Relaxed structures from a DFT study of the gas-phase ligand exchange MoOCl4 + Al(CH3)3 → MoO(CH3)Cl3 + Al(CH3)2Cl

They can include metastable forms and fragments. Learned potentials proposed many of the starting structures.

A free molecule (1 C, 3 Cl, 3 H, 1 Mo and 1 O atoms, singlet), relaxed in ωB97X-D3(BJ):
9
pbc="F F F"
Mo -0.656 -0.424 0.505
C 0.968 0.586 -0.489
H 0.702 0.615 -1.557
H 1.898 0.022 -0.356
H 1.067 1.607 -0.105
Cl 0.474 -2.219 -0.312
Cl -2.634 -1.374 -0.073
Cl -1.56 1.651 0.298
O -0.257 -0.464 2.09

The products' complex (1 Al, 3 C, 4 Cl, 9 H, 1 Mo and 1 O atoms, singlet), relaxed in ωB97X-D3(BJ):
19
pbc="F F F"
Mo -1.452 -0.318 1.857
Cl 0.525 -1.412 0.703
Cl -0.749 1.615 0.135
Cl 0.288 0.489 3.075
Cl -3.09 1.099 2.397
O -1.838 -1.651 2.72
Al 1.049 0.453 -0.568
C 0.769 -0.074 -2.42
H 0.822 0.801 -3.091
H 1.547 -0.784 -2.752
H -0.207 -0.558 -2.591
C -2.21 -1.164 0.064
H -3.272 -0.902 0.231
H -2.083 -2.252 0.051
H -1.833 -0.699 -0.85
C 2.679 1.22 0.152
H 2.921 2.176 -0.343
H 3.539 0.546 -0.003
H 2.597 1.415 1.232

An intermediate (1 Al, 3 C, 4 Cl, 9 H, 1 Mo and 1 O atoms, singlet), relaxed in ωB97X-D3(BJ):
19
pbc="F F F"
Mo -1.373 -0.99 1.711
Cl -0.903 1 2.69
Cl -0.284 -2.21 3.242
Cl -1.425 -2.651 0.168
Cl -2.159 0.407 -0.155
O -2.907 -1.138 2.245
Al 0.102 0.471 -0.701
C 1.018 -0.66 0.746
H 1.112 -1.753 0.719
H 1.318 -0.283 1.733
H 1.867 -0.336 0.105
C 0.206 -0.462 -2.412
H -0.381 0.06 -3.187
H -0.17 -1.496 -2.358
H 1.247 -0.51 -2.778
C 0.602 2.344 -0.471
H 0.425 2.71 0.554
H 1.672 2.501 -0.695
H 0.033 2.996 -1.155

An intermediate (1 Al, 3 C, 4 Cl, 9 H, 1 Mo and 1 O atoms, singlet), relaxed in ωB97X-D3(BJ):
19
pbc="F F F"
Mo -1.093 0.156 2.132
Cl -2.873 0.039 0.743
Cl -0.335 2.06 0.682
Cl -1.742 -1.609 3.37
Cl 1.071 0.01 2.766
O -1.589 1.367 3.116
Al 0.361 0.389 -0.696
C -0.73 0.515 -2.309
H -0.519 1.453 -2.852
H -1.812 0.496 -2.097
H -0.515 -0.314 -3.006
C 2.308 0.501 -0.752
H 2.743 -0.328 -1.338
H 2.769 0.472 0.249
H 2.632 1.438 -1.235
C -0.18 -1.33 0.332
H -0.756 -1.692 -0.537
H 0.858 -1.701 0.272
H -0.597 -1.922 1.162
